Relaxed point defects in GaIn4Te5 (Cm)

Each is one defect in a periodic cell, named by the atoms that it adds and removes. Nearby atoms may have rearranged, and its site needn't be the most stable one. Unless it was free, the lattice is the bulk crystal's, which may come from another functional.

One interstitial Ga atom (Ga7In24Te30, charge +3), relaxed in r2SCAN+rVV10:
61
Lattice="-2.4926 4.2603 8.8232 -2.4926 -8.5206 8.8232 15.9895 2.1301 8.7698" pbc="T T T"
Ga -1.264 0.107 5.528
Ga -1.265 -4.343 5.56
In 2.661 -2.152 5.822
In 6.157 0.003 5.804
In 2.479 2.142 5.784
Te -0.17 -2.123 6.706
Te -0.154 2.113 6.921
Te 3.681 0.026 7.245
Te 7.367 2.15 7.194
Te 1.134 -4.247 10.331
Te 8.547 0.004 10.321
Te 4.865 -2.128 10.418
Te 1.131 0.032 10.374
Te 4.879 2.149 10.436
Te 12.43 2.156 10.435
Te 1.123 4.263 10.438
Te -2.658 -6.365 10.665
Te -2.66 2.17 10.697
Te -2.588 -2.137 11.065
In 11.019 0.025 11.654
In -0.042 -6.352 11.841
In 3.613 -4.261 11.813
In 7.353 -2.112 11.806
In 3.635 0.01 11.807
In 7.364 2.119 11.817
Ga 14.691 2.18 11.836
In 3.629 4.268 11.843
In 0.225 -2.126 11.938
In -0.069 2.128 11.853
In 10.952 -0.002 14.414
Ga -3.784 -4.294 14.511
In 7.327 -6.387 14.616
In 10.978 -4.391 14.596
In 3.599 -4.259 14.606
In 7.369 -2.129 14.591
In 3.655 -0.019 14.597
In 7.375 2.107 14.604
In 10.97 4.371 14.571
In 0.037 -2.142 14.699
Te -2.647 -2.141 15.687
Te 12.45 -2.08 15.756
Te 12.464 2.063 15.753
Te 8.598 -4.261 16.042
Te 4.905 -2.145 15.988
Te 8.651 -0.017 16.026
Te 4.908 2.104 15.994
Te 8.596 4.255 16.036
Te 1.166 -4.292 16.11
Te 1.226 -0.016 16.123
Ga 13.6 -0.012 17.153
Te 6.107 -4.249 19.245
Te 6.128 0.008 19.248
Te 2.384 -2.13 19.26
Te 9.927 2.125 19.259
Te 9.91 -2.108 19.358
In 8.573 -4.296 20.602
In 8.584 0.052 20.635
In 4.861 -2.12 20.657
Ga 12.127 2.275 20.703
Ga 12.116 -2.29 20.812
Te 9.956 -2.148 24.737

One interstitial Ga atom (Ga7In24Te30, charge -1), loosely relaxed in r2SCAN+rVV10:
61
Lattice="-2.4926 4.2603 8.8232 -2.4926 -8.5206 8.8232 15.9895 2.1301 8.7698" pbc="T T T"
In 2.418 -2.068 5.724
Ga -1.217 0.081 5.71
In 2.46 2.161 5.749
In 6.106 0.04 5.776
Te -0.138 -2.048 6.884
Te -0.113 2.156 6.969
Te 3.654 0.028 7.199
Te 7.391 2.167 7.154
Te 1.147 -4.24 10.347
Te 1.156 4.322 10.347
Te 1.133 0.032 10.352
Te 8.609 0.047 10.429
Te 4.887 -2.087 10.464
Te 4.888 2.171 10.473
Te -2.638 -2.219 10.622
Te 12.423 2.181 10.553
Te -2.64 2.255 10.596
Te -2.72 -6.364 10.76
In -0.097 -6.354 11.799
In 3.593 -4.235 11.801
In -0.054 -2.112 11.794
In 7.396 -2.092 11.837
In 3.577 0.038 11.82
In 11.151 0.007 11.843
In -0.059 2.188 11.779
In 3.586 4.309 11.82
In 7.379 2.152 11.87
Ga 14.684 2.094 11.996
Ga 13.989 -0.51 13.637
Ga -3.721 -4.28 14.542
In 7.405 -6.333 14.635
In 3.617 -4.234 14.579
In 11.06 -4.195 14.593
In -0.083 -2.111 14.562
In 7.388 -2.101 14.624
In 3.583 0.037 14.601
In 11.041 0.026 14.607
In 11.088 4.306 14.625
In 7.385 2.157 14.655
Te -2.633 -2.167 15.743
Te 12.591 -2.085 15.762
Te 12.456 2.171 15.873
Te 1.166 -4.224 16.007
Te 4.876 -2.099 15.964
Te 1.11 0.042 15.995
Te 4.87 2.162 15.986
Te 8.626 4.306 16.047
Te 8.622 -4.21 16.081
Te 8.603 0.016 16.08
Te 6.114 0.043 19.227
Te 9.91 2.173 19.216
Te 6.112 -4.223 19.277
Te 2.413 -2.095 19.274
Te 9.943 -2.098 19.399
Ga 12.275 2.14 20.587
In 8.581 -4.219 20.69
In 4.897 -2.066 20.675
In 8.636 0.082 20.654
Ga 12.211 -2.066 20.834
Ga 11.495 0.609 22.517
Te 9.959 -2.085 24.702

One interstitial Ga atom (Ga7In24Te30, charge -3), relaxed in r2SCAN+rVV10:
61
Lattice="-2.4926 4.2603 8.8232 -2.4926 -8.5206 8.8232 15.9895 2.1301 8.7698" pbc="T T T"
Ga 1.465 -0.646 4.825
Ga -1.282 -4.214 5.564
In 2.467 2.207 5.725
Ga -1.352 0.005 5.783
In 6.23 0.07 5.848
Te -0.011 -2.16 6.692
Te 3.524 -0.153 6.905
Te -0.167 2.207 6.889
Te 7.341 2.245 7.313
Te 0.685 -0.032 9.802
Te 1.135 -4.242 10.344
Te 4.903 -2.261 10.35
Te 1.125 4.284 10.33
Te 4.768 1.95 10.462
Te -2.81 -2.143 10.703
Te 8.544 0.062 10.659
Te -2.914 2.187 10.663
Te 12.363 2.202 10.679
Te -2.763 -6.351 10.776
In -0.171 1.976 11.6
In -0.07 -2.019 11.653
In 3.13 -0.268 11.736
In -0.088 -6.401 11.791
In 3.591 -4.266 11.839
In 3.52 4.032 11.903
In 7.192 -2.088 11.967
In 11.038 0.075 11.981
In 7.097 2.082 12.046
Ga 14.727 2.172 12.08
In 1.837 1.811 13.723
In 0.138 -1.925 14.437
Ga -3.755 -4.193 14.464
In 4.346 0.009 14.48
In 7.324 -6.34 14.743
In 11.123 -4.218 14.666
In 3.648 -4.141 14.657
In 11.094 0.063 14.742
In 7.349 -2.177 14.753
In 7.267 2.211 14.816
In 11.106 4.333 14.754
Te -2.549 -2.047 15.572
Te 12.525 -2.089 15.913
Te 1.515 -0.037 15.922
Te 1.115 -4.165 15.977
Te 8.712 -4.274 16.135
Te 8.601 0.014 16.1
Te 12.416 2.186 16.079
Te 8.643 4.344 16.152
Te 5.001 -2.252 16.28
Te 4.926 2.351 16.34
Te 2.302 -2.217 19.341
Te 9.802 -2.126 19.428
Te 6.02 0.017 19.387
Te 9.762 2.171 19.398
Te 5.998 -4.304 19.472
In 8.491 0.019 20.732
Ga 12.097 2.148 20.701
In 8.481 -4.238 20.814
In 4.736 -2.119 20.773
Ga 12.113 -2.092 20.78
Te 10.038 -2.042 24.781

One interstitial Te atom (Ga6In24Te31, charge +2), relaxed in r2SCAN+rVV10:
61
Lattice="-2.4926 4.2603 8.8232 -2.4926 -8.5206 8.8232 15.9895 2.1301 8.7698" pbc="T T T"
Ga -1.349 -0.02 5.531
Ga -1.306 -4.234 5.601
In 2.412 -2.125 5.821
In 6.219 -0.125 5.907
In 2.57 2.198 6.428
Te -0.178 2.126 6.712
Te -0.226 -2.068 6.827
Te 3.748 -0.136 7.365
Te 7.495 1.965 7.376
Te 0.907 -4.027 9.671
Te 1.081 0.033 10.395
Te 1.186 4.094 10.418
Te 4.915 -2.092 10.519
Te 8.616 -0.018 10.455
Te 4.884 2.125 10.492
Te 12.373 2.133 10.461
Te -2.786 -6.363 10.716
Te -2.705 -2.092 10.687
Te -2.712 2.126 10.665
In 3.423 -4.381 10.866
In -0.046 -6.293 10.996
In -0.056 -2.21 11.715
In 3.533 0.041 11.822
In 11.103 -0.007 11.841
In 7.47 -2.192 11.861
In -0.177 2.086 11.903
In 7.381 2.121 11.871
Ga 14.631 2.084 11.861
In 3.628 4.269 11.958
Te 1.991 -5.655 13.123
Ga -3.816 -4.214 14.389
In 0.018 -2.249 14.514
In 11.136 -4.271 14.627
In 7.529 -2.196 14.624
In 3.67 0.003 14.571
In 11.141 -0.009 14.607
In 7.444 2.097 14.646
In 11.119 4.26 14.604
In 7.477 -6.385 14.764
In 3.468 -4.429 15.305
Te -2.625 -2.131 15.586
Te 4.957 -2.167 15.872
Te 12.501 -2.137 15.899
Te 1.184 -0.051 15.924
Te 12.494 2.141 15.879
Te 8.691 -0.034 16.041
Te 8.726 -4.261 16.138
Te 4.981 1.997 16.081
Te 8.696 4.211 16.08
Te 0.987 -4.022 16.565
Te 6.161 -0.04 19.233
Te 6.11 -4.239 19.305
Te 2.593 -2.286 19.286
Te 9.891 -2.115 19.307
Te 9.916 2.124 19.321
In 8.606 -4.257 20.665
Ga 12.141 -2.04 20.712
In 8.608 0.01 20.682
Ga 12.174 2.156 20.732
In 5.014 -2.084 20.815
Te 10.017 -2.144 24.717

One interstitial Te atom (Ga6In24Te31, charge +4), relaxed in r2SCAN+rVV10:
61
Lattice="-2.4926 4.2603 8.8232 -2.4926 -8.5206 8.8232 15.9895 2.1301 8.7698" pbc="T T T"
In 6.028 -0.122 5.182
In 2.35 2.203 5.537
In 2.329 -2.259 5.572
Ga -1.3 0.002 5.643
Ga -1.336 -4.282 5.66
Te 7.259 1.997 6.734
Te -0.173 -2.14 6.832
Te 3.647 -0.027 6.765
Te -0.136 2.121 6.824
Te 6.117 0.054 8.825
Te 0.918 4.244 10.028
Te 1.196 -0.022 10.212
Te 1.104 -4.22 10.27
Te 12.404 2.124 10.609
Te -2.774 -6.358 10.67
Te -2.717 -2.117 10.709
Te 5.02 -2.064 10.713
Te 8.769 -0.002 10.663
Te -2.754 2.113 10.721
Te 5.035 2.059 10.746
In 3.407 4.412 11.247
In -0.123 -6.399 11.592
In -0.077 2.093 11.607
In 3.523 -4.367 11.708
In -0.079 -2.082 11.738
In 3.425 -0.029 11.949
Ga 14.722 2.153 11.936
In 7.572 -2.152 12.099
In 11.287 0.004 12.071
In 7.647 2.19 12.065
Ga -3.81 -4.256 14.468
In 3.576 -4.117 14.534
In -0.095 -2.089 14.511
In 7.562 -6.423 14.651
In 11.096 -4.292 14.705
In 3.449 -0.124 14.725
In 11.141 4.273 14.702
In 11.119 -0.007 14.844
In 7.641 2.155 14.831
In 7.484 -2.13 14.858
Te -2.661 -2.138 15.674
Te 4.844 2.204 15.696
Te 1.117 -4.28 15.88
Te 12.484 -2.179 15.986
Te 12.522 2.152 15.972
Te 4.899 -2.161 16.06
Te 1.007 0.027 16.068
Te 8.653 -4.323 16.194
Te 8.717 4.319 16.231
Te 8.681 -0.002 16.297
Te 2.493 -2.034 19.094
Te 6.163 -4.269 19.267
Te 6.118 0.039 19.306
Te 9.893 -2.117 19.391
Te 9.883 2.133 19.429
In 8.621 -4.247 20.748
In 4.914 -2.143 20.667
Ga 12.183 -2.103 20.762
In 8.589 -0.01 20.754
Ga 12.188 2.109 20.777
Te 10.013 -2.135 24.797

One interstitial Te atom (Ga6In24Te31, charge -2), relaxed in r2SCAN+rVV10:
61
Lattice="-2.4926 4.2603 8.8232 -2.4926 -8.5206 8.8232 15.9895 2.1301 8.7698" pbc="T T T"
Te 5.101 0.196 4.59
Ga -1.284 -4.213 5.597
Ga -1.332 -0.005 5.631
In 2.472 -1.888 5.765
In 2.404 1.998 5.791
Te -0.194 -2.122 6.847
Te -0.267 2.145 6.854
Te 7.552 2.137 7.306
Te 3.319 0.045 7.549
Te 0.648 4.296 9.927
Te 4.979 2.058 10.279
Te 1.093 -4.275 10.437
Te 1.043 0.08 10.496
Te 8.52 0.1 10.483
Te 4.803 -2.09 10.562
Te 12.32 2.157 10.551
Te -2.728 -2.111 10.747
Te -2.806 2.158 10.698
Te -2.819 -6.339 10.751
In 3.382 4.335 10.82
In -0.133 -6.465 11.822
In 3.597 -4.355 11.823
In -0.152 2.294 11.823
In -0.098 -2.112 11.859
In 7.348 -2.075 11.858
In 10.969 0.029 11.86
In 3.562 0.135 11.855
Ga 14.602 2.152 11.936
In 7.249 2.326 12.015
In 5.334 4.255 13.945
Ga -3.82 -4.214 14.504
In 3.717 -4.475 14.597
In 11.094 -4.203 14.616
In -0.004 -2.082 14.598
In 7.418 -2.123 14.649
In 11.108 -0.021 14.625
In 3.698 0.158 14.631
In 7.478 -6.239 14.715
In 11.139 4.292 14.67
In 7.536 1.966 14.775
Te -2.648 -2.063 15.669
Te 1.168 -4.297 15.909
Te 4.868 -2.147 15.869
Te 12.52 -2.121 15.884
Te 1.151 0.131 15.927
Te 12.45 2.12 15.915
Te 8.685 4.289 16.037
Te 5.034 2.146 16.083
Te 8.736 -4.149 16.151
Te 8.766 -0.135 16.194
Te 2.518 -1.945 19.003
Te 6.044 0.043 19.24
Te 6.12 -4.194 19.338
Te 9.877 -2.081 19.427
Te 9.837 2.162 19.364
In 8.571 -4.221 20.741
In 8.469 0.046 20.677
Ga 12.13 2.162 20.738
In 4.791 -2.128 20.755
Ga 12.146 -2.077 20.818
Te 9.95 -2.056 24.762

One interstitial Te atom (Ga6In24Te31, charge -4), relaxed in r2SCAN+rVV10:
61
Lattice="-2.4926 4.2603 8.8232 -2.4926 -8.5206 8.8232 15.9895 2.1301 8.7698" pbc="T T T"
Te 5.039 0.036 3.903
Ga -1.347 -0.039 5.639
In 2.434 1.95 5.589
Ga -1.31 -4.268 5.704
In 2.369 -2.087 5.746
In 5.927 0.029 6.47
Te -0.203 2.078 6.85
Te -0.245 -2.132 6.947
Te 7.559 2.16 7.233
Te 3.281 -0.024 7.519
Te 0.478 4.29 9.79
Te 1.007 -4.227 10.321
Te 5.069 2.082 10.319
Te 8.688 0.13 10.377
Te 4.807 -2.106 10.505
Te 1.028 0.11 10.554
Te 12.28 2.192 10.601
Te -2.904 -6.313 10.762
Te -2.718 -2.12 10.848
Te -2.811 2.13 10.765
In 3.604 -4.526 11.543
In -0.163 -6.497 11.621
In 7.411 -2.074 11.689
In 11.076 -0.047 11.841
In 3.624 0.191 11.775
In 7.477 2.286 11.836
In -0.088 2.437 11.805
In -0.064 -2.122 11.89
Ga 14.584 2.143 11.943
In 5.312 4.545 12.195
In 3.743 -4.531 14.332
In 7.564 -6.813 14.41
In 7.416 -2.382 14.46
In 3.56 0.001 14.535
Ga -3.855 -4.283 14.559
In -0.041 -2.245 14.637
In 11.066 -0.067 14.603
In 7.398 2.102 14.648
In 10.937 -4.316 14.715
In 10.959 4.179 14.747
Te 4.854 -2.253 15.688
Te 1.246 -4.455 15.83
Te -2.679 -2.14 15.757
Te 12.42 -2.187 15.918
Te 8.59 -0.194 15.929
Te 12.439 2.05 15.916
Te 1.085 -0.007 15.976
Te 8.536 -4.359 16.124
Te 4.889 1.997 16.066
Te 8.677 3.948 16.376
Te 2.426 -2.073 18.689
Te 6.366 0.326 18.93
Te 6.053 -3.942 19.333
Te 9.96 2.061 19.449
Te 9.829 -2.093 19.499
In 4.61 -1.349 20.607
In 8.41 -4.196 20.794
In 8.458 0.034 20.77
Ga 12.098 -2.085 20.873
Ga 12.183 2.169 20.852
Te 9.891 -2.171 24.785

One interstitial Te atom (Ga6In24Te31, charge +1, atomic moments summing to 0.6 μB), relaxed in r2SCAN+rVV10:
61
Lattice="-2.4926 4.2603 8.8232 -2.4926 -8.5206 8.8232 15.9895 2.1301 8.7698" pbc="T T T"
Ga -1.327 0.001 5.508
Ga -1.306 -4.247 5.597
In 2.427 -2.128 5.807
In 6.201 -0.069 5.897
In 2.623 2.233 6.424
Te -0.143 2.124 6.716
Te -0.225 -2.067 6.795
Te 3.74 -0.14 7.371
Te 7.495 1.973 7.421
Te 0.838 -4.038 9.616
Te 1.095 0.017 10.412
Te 1.169 4.085 10.356
Te 4.923 -2.104 10.499
Te 8.608 -0.047 10.482
Te 4.879 2.134 10.517
Te 12.358 2.115 10.468
Te -2.833 -6.382 10.606
Te -2.707 -2.098 10.7
Te -2.705 2.119 10.68
In 3.349 -4.37 10.832
In -0.075 -6.288 11.118
In -0.037 -2.248 11.698
In 3.558 0.017 11.826
Ga 14.642 2.113 11.833
In 7.436 -2.209 11.898
In 11.096 -0.022 11.854
In -0.14 2.106 11.886
In 7.378 2.108 11.875
In 3.57 4.304 11.939
Te 1.954 -5.578 13.112
Ga -3.796 -4.244 14.366
In 0.047 -2.285 14.505
In 11.14 -4.27 14.643
In 3.693 -0.017 14.582
In 11.158 -0.007 14.619
In 7.438 2.095 14.649
In 11.124 4.253 14.603
In 7.492 -2.194 14.664
In 7.442 -6.396 14.777
In 3.527 -4.375 15.231
Te -2.616 -2.149 15.555
Te 12.512 -2.138 15.915
Te 1.187 -0.06 15.908
Te 12.518 2.146 15.875
Te 4.985 -2.112 15.997
Te 8.704 -0.03 16.044
Te 8.723 -4.272 16.14
Te 4.968 2.027 16.058
Te 8.702 4.208 16.077
Te 1.039 -4.005 16.581
Te 6.106 -4.244 19.319
Te 2.583 -2.267 19.292
Te 9.88 -2.112 19.32
Te 6.16 -0.035 19.266
Te 9.912 2.12 19.322
In 8.603 -4.266 20.665
Ga 12.161 -2.093 20.684
In 8.61 0.013 20.699
Ga 12.173 2.148 20.733
In 4.985 -2.09 20.824
Te 10.03 -2.154 24.702

One interstitial Te atom (Ga6In24Te31, charge -1, atomic moments summing to 0.6 μB), relaxed in r2SCAN+rVV10:
61
Lattice="-2.4926 4.2603 8.8232 -2.4926 -8.5206 8.8232 15.9895 2.1301 8.7698" pbc="T T T"
Te 5.068 0.121 4.788
Ga -1.31 -4.229 5.595
Ga -1.349 -0.002 5.614
In 2.423 -2.009 5.697
In 2.355 2.07 5.736
Te -0.209 -2.128 6.826
Te -0.279 2.151 6.838
Te 7.544 2.16 7.338
Te 3.31 0.022 7.431
Te 0.686 4.308 9.955
Te 4.968 2.073 10.317
Te 1.118 -4.267 10.41
Te 1.135 0.073 10.41
Te 8.536 0.086 10.484
Te 12.322 2.168 10.537
Te 4.823 -2.1 10.553
Te -2.832 -6.33 10.726
Te -2.73 -2.105 10.727
Te -2.82 2.149 10.679
In 3.352 4.295 10.941
In -0.161 2.243 11.742
In -0.163 -6.424 11.777
In -0.084 -2.096 11.795
In 3.59 -4.321 11.857
In 7.356 -2.08 11.873
In 10.999 0.031 11.855
In 3.6 0.107 11.88
Ga 14.603 2.158 11.919
In 7.29 2.288 12.002
In 5.327 4.268 14.034
Ga -3.828 -4.204 14.483
In 3.726 -4.431 14.632
In 11.096 -4.205 14.616
In 0.01 -2.069 14.551
In 11.127 -0.022 14.619
In 7.48 -6.244 14.741
In 7.411 -2.112 14.662
In 3.718 0.173 14.658
In 11.15 4.297 14.664
In 7.537 2.015 14.778
Te -2.625 -2.067 15.638
Te 1.154 -4.288 15.9
Te 4.867 -2.128 15.914
Te 12.515 -2.126 15.901
Te 1.163 0.113 15.94
Te 12.455 2.123 15.917
Te 8.732 -4.141 16.149
Te 5.06 2.143 16.137
Te 8.704 4.298 16.059
Te 8.768 -0.103 16.164
Te 2.459 -1.998 19.091
Te 6.101 -4.187 19.349
Te 6.031 0.032 19.253
Te 9.836 2.157 19.346
Te 9.861 -2.074 19.392
In 8.57 -4.211 20.732
In 8.475 0.046 20.675
Ga 12.12 2.155 20.732
In 4.801 -2.116 20.779
Ga 12.125 -2.071 20.792
Te 9.962 -2.054 24.761

In in place of one Ga atom (Ga5In25Te30, charge -2), relaxed in r2SCAN+rVV10:
60
Lattice="-2.4926 4.2603 8.8232 -2.4926 -8.5206 8.8232 15.9895 2.1301 8.7698" pbc="T T T"
In 0.129 -0.022 5.087
Ga -1.21 -4.238 5.628
In 6.096 -0.004 5.807
In 2.448 2.19 5.845
In 2.499 -2.264 5.851
Te -0.07 -2.303 7.036
Te -0.11 2.277 7.036
Te 3.644 -0.02 7.224
Te 7.402 2.132 7.162
Te 12.197 2.14 10.259
Te 1.092 -4.265 10.366
Te 8.586 -0.007 10.39
Te 1.074 0.068 10.391
Te 1.105 4.297 10.443
Te 4.848 -2.133 10.451
Te 4.862 2.144 10.466
Te -2.695 -6.322 10.594
Te -2.709 2.076 10.584
Te -2.69 -2.124 10.741
In 3.522 -4.255 11.814
In -0.052 -2.109 11.808
In 7.355 -2.131 11.804
In 3.53 0.006 11.791
In 11.073 0.046 11.823
In 7.369 2.124 11.821
Ga 14.445 2.143 11.807
In -0.183 -6.408 11.901
In -0.22 2.246 11.916
In 3.565 4.264 11.854
Ga -3.71 -4.293 14.456
In 3.637 -4.253 14.596
In 11.113 -4.254 14.587
In -0.001 -2.15 14.588
In 7.464 -2.128 14.577
In 3.643 -0.036 14.574
In 11.226 0.138 14.598
In 7.432 2.109 14.6
In 11.235 4.127 14.629
In 7.433 -6.401 14.662
Te -2.637 -2.139 15.658
Te 12.483 -2.112 15.806
Te 4.974 -2.142 15.943
Te 4.918 2.107 15.947
Te 12.596 2.115 15.913
Te 8.663 -4.24 16.034
Te 8.708 -0.009 15.979
Te 8.698 4.224 15.988
Te 1.236 -4.218 16.092
Te 1.272 -0.11 16.109
Te 6.108 -0.003 19.226
Te 6.089 -4.22 19.276
Te 2.386 -2.128 19.328
Te 9.924 -2.131 19.379
Te 9.918 2.136 19.37
In 8.591 -4.302 20.673
In 4.871 -2.097 20.707
In 8.573 0.007 20.655
Ga 12.236 2.171 20.744
Ga 12.242 -2.158 20.75
Te 9.989 -2.128 24.65

In in place of one Ga atom (Ga5In25Te30, charge -4), relaxed in r2SCAN+rVV10:
60
Lattice="-2.4926 4.2603 8.8232 -2.4926 -8.5206 8.8232 15.9895 2.1301 8.7698" pbc="T T T"
In 0.289 0.084 4.909
Ga -1.185 -4.228 5.544
In 2.643 -2.306 5.849
In 6.01 -0.1 5.934
Te -0.037 -2.223 6.841
Te 0.266 2.285 6.806
Te 7.376 2.094 7.2
Te 3.621 -0.129 7.437
Te 1.064 -4.233 10.304
Te 12.171 2.133 10.308
Te 1.099 4.311 10.287
Te 8.538 0.01 10.418
Te 4.751 -2.112 10.503
Te 1.027 0.122 10.459
Te -2.725 2.042 10.522
Te 4.76 2.241 10.61
Te -2.677 -2.151 10.709
Ga 14.517 2.165 11.692
In -0.467 -6.45 11.75
In -0.034 -2.118 11.82
In 7.264 -2.102 11.829
In 11.019 0.047 11.841
In 7.3 2.147 11.85
In 3.378 -4.239 11.912
In 3.471 0.046 11.87
In -0.249 2.414 11.929
In 3.34 4.415 11.994
Ga -3.571 -4.397 14.319
In 0.644 -6.353 14.412
In 11.174 -4.297 14.648
In 0.087 -2.211 14.617
In 7.511 -2.163 14.603
In 11.22 0.122 14.604
In 7.422 2.085 14.632
In 11.237 4.116 14.635
In 7.421 -6.392 14.73
In 3.546 -4.284 14.688
In 3.651 -0.092 14.656
Te -2.626 -2.158 15.529
Te 12.534 -2.096 15.787
Te 12.634 2.107 15.873
Te 5.032 -2.184 15.987
Te 8.722 -0.016 16.018
Te 4.954 2.032 16.046
Te 8.701 4.217 16.014
Te 8.72 -4.263 16.109
Te 1.281 -0.159 16.201
Te 1.256 -4.143 16.302
Te 13.002 -4.239 18.993
Te 6.055 -4.203 19.319
Te 6.061 0.019 19.264
Te 9.821 -2.07 19.385
Te 9.855 2.143 19.365
Te 2.351 -2.074 19.477
Ga 12.219 -2.239 20.607
In 8.567 -4.277 20.683
In 8.501 0.059 20.718
Ga 12.21 2.149 20.673
In 4.857 -2.065 20.778
Te 10.129 -2.197 24.591

In in place of one Te atom (Ga6In25Te29, charge +1), relaxed in r2SCAN+rVV10:
60
Lattice="-2.4926 4.2603 8.8232 -2.4926 -8.5206 8.8232 15.9895 2.1301 8.7698" pbc="T T T"
Ga -1.298 -4.195 5.574
Ga -1.35 -0.126 5.565
In 2.542 2.057 5.831
In 2.527 -2.046 5.973
In 6.002 0 6.042
Te -0.178 2.05 6.757
Te -0.161 -2.151 6.894
Te 7.415 2.151 7.209
Te 3.614 0.032 7.552
Te 1.118 -4.471 10.445
Te 8.552 0.027 10.423
Te 4.843 -2.125 10.497
Te 1.108 0.204 10.505
Te 12.448 2.119 10.451
Te 4.697 2.286 10.607
Te -2.642 -2.141 10.675
Te -2.451 -6.505 10.801
Te -2.486 2.176 10.752
In -0.029 -2.166 11.765
In 7.368 -2.136 11.844
In 11.073 0.009 11.776
In 7.308 2.177 11.846
In 0.265 -6.91 11.902
In 3.563 -4.245 11.879
In 3.595 0.017 11.899
Ga 14.71 2.095 11.872
In 0.104 2.473 12.015
In 3.27 4.332 12.065
Ga -3.789 -4.316 14.357
In 11.139 -4.286 14.523
In 0.048 -2.113 14.532
In 11.082 -0.016 14.549
In 7.407 -6.407 14.612
In 7.399 -2.146 14.626
In 7.377 2.133 14.63
In 11.123 4.241 14.551
In 3.653 -4.237 14.664
In 3.641 -0.02 14.676
Te -2.631 -2.149 15.543
Te 12.483 -2.146 15.824
Te 12.456 2.098 15.854
Te 8.7 -4.281 15.983
Te 8.65 -0.003 16.013
Te 8.678 4.251 16.004
Te 1.13 -4.235 16.092
Te 4.928 -2.133 16.057
Te 1.163 -0.029 16.093
Te 4.908 2.112 16.055
In -1.769 -4.306 17.712
Te 6.118 -4.263 19.236
Te 6.123 -0.003 19.242
Te 10.018 -2.186 19.253
Te 9.985 2.155 19.288
Te 2.249 -2.199 19.402
In 8.622 -4.27 20.601
In 4.853 -2.146 20.65
In 8.668 -0.034 20.571
Ga 12.295 -2.191 20.673
Ga 12.274 2.14 20.695
Te 10.014 -2.149 24.655

In in place of one Te atom (Ga6In25Te29, charge +3), loosely relaxed in r2SCAN+rVV10:
60
Lattice="-2.4926 4.2603 8.8232 -2.4926 -8.5206 8.8232 15.9895 2.1301 8.7698" pbc="T T T"
Ga -1.319 -4.186 5.645
Ga -1.378 -0.099 5.642
In 2.48 -2.105 5.928
In 2.564 2.027 5.865
In 6.114 -0.017 5.959
Te -0.137 2.13 6.726
Te -0.157 -2.138 6.915
Te 7.413 2.13 7.207
Te 3.68 -0.027 7.406
Te 1.146 -4.375 10.347
Te 8.58 0.015 10.44
Te 1.123 0.124 10.439
Te 4.88 -2.168 10.495
Te 12.487 2.128 10.506
Te 4.783 2.21 10.547
Te -2.567 -6.443 10.74
Te -2.67 -2.116 10.658
Te -2.487 2.184 10.85
In -0.062 -2.149 11.721
In 3.621 -0.016 11.845
In 11.09 0.022 11.815
In 0.065 -6.508 11.891
In 3.579 -4.274 11.868
In 7.396 -2.135 11.876
Ga 14.735 2.136 11.932
In 7.363 2.164 11.859
In 0.197 2.37 11.949
In 3.363 4.222 11.989
Ga -3.837 -4.278 14.321
In 0.06 -2.151 14.489
In 7.411 -6.419 14.617
In 11.136 -4.277 14.556
In 3.658 -0.041 14.629
In 11.081 0.001 14.59
In 7.42 2.125 14.643
In 11.117 4.244 14.584
In 3.672 -4.262 14.662
In 7.419 -2.154 14.662
Te -2.601 -2.184 15.535
Te 12.474 -2.141 15.874
Te 12.456 2.12 15.922
Te 8.701 -4.308 16.001
Te 4.91 -2.15 16.049
Te 1.162 -0.055 16.034
Te 8.662 -0.005 16.049
Te 4.919 2.093 16.012
Te 8.681 4.254 16.031
Te 1.103 -4.27 16.07
In -2.122 -4.27 17.808
Te 9.964 -2.166 19.243
Te 6.141 -4.27 19.251
Te 6.123 -0.008 19.282
Te 10 2.163 19.344
Te 2.248 -2.227 19.369
In 8.641 -4.266 20.633
In 4.854 -2.17 20.648
Ga 12.222 -2.127 20.633
In 8.662 -0.021 20.603
Ga 12.273 2.118 20.75
Te 10.029 -2.148 24.675

In in place of one Te atom (Ga6In25Te29, charge -1), loosely relaxed in r2SCAN+rVV10:
60
Lattice="-2.4926 4.2603 8.8232 -2.4926 -8.5206 8.8232 15.9895 2.1301 8.7698" pbc="T T T"
Ga -1.241 -4.267 5.614
In 6.1 -0.025 5.731
In 2.415 -2.071 5.805
Ga -1.393 -0.148 5.751
In -0.164 2.12 5.784
In 2.559 2.122 6.012
Te -0.173 -2.216 6.966
Te 7.387 2.116 7.095
Te 3.769 -0.084 7.315
Te 1.146 -4.222 10.297
Te 1.122 4.233 10.278
Te 4.893 -2.139 10.43
Te 1.091 0.029 10.41
Te 8.61 -0.019 10.358
Te 4.906 2.123 10.424
Te 12.372 2.136 10.397
Te -2.659 -2.092 10.65
Te -2.666 2.092 10.648
Te -2.622 -6.392 11.545
In 3.562 -4.241 11.8
In -0.07 -2.166 11.83
In 7.372 -2.124 11.813
In 3.592 -0.004 11.781
In 11.068 0.033 11.791
In 7.403 2.117 11.792
In 3.554 4.232 11.768
In -0.086 2.198 11.85
In 0.358 -6.382 12.028
Ga 14.483 1.845 12.049
In 7.409 -6.396 14.595
In 11.083 -4.297 14.561
In 3.607 -4.247 14.577
Ga -3.866 -4.117 14.579
In -0.066 -2.186 14.61
In 7.382 -2.12 14.588
In 3.622 -0.006 14.559
In 11.089 0.013 14.56
In 7.428 2.107 14.567
In 11.192 4.272 14.597
Te -2.656 -2.051 15.785
Te 12.463 -2.146 15.792
Te 4.937 2.111 15.916
Te 8.623 -4.247 15.991
Te 4.907 -2.118 15.955
Te 1.155 -0.002 15.964
Te 8.64 -0.015 16.001
Te 12.357 2.087 15.973
Te 8.678 4.242 15.956
Te 1.261 -4.185 16.132
Te 6.151 -4.249 19.241
Te 9.901 -2.133 19.212
Te 6.11 0.01 19.21
Te 2.384 -2.125 19.296
Te 9.937 2.13 19.374
In 8.654 -4.251 20.636
In 4.892 -2.124 20.645
In 8.585 -0.044 20.614
Ga 12.263 2.129 20.73
Ga 12.01 -1.852 20.876
Te 9.89 -2.082 24.821
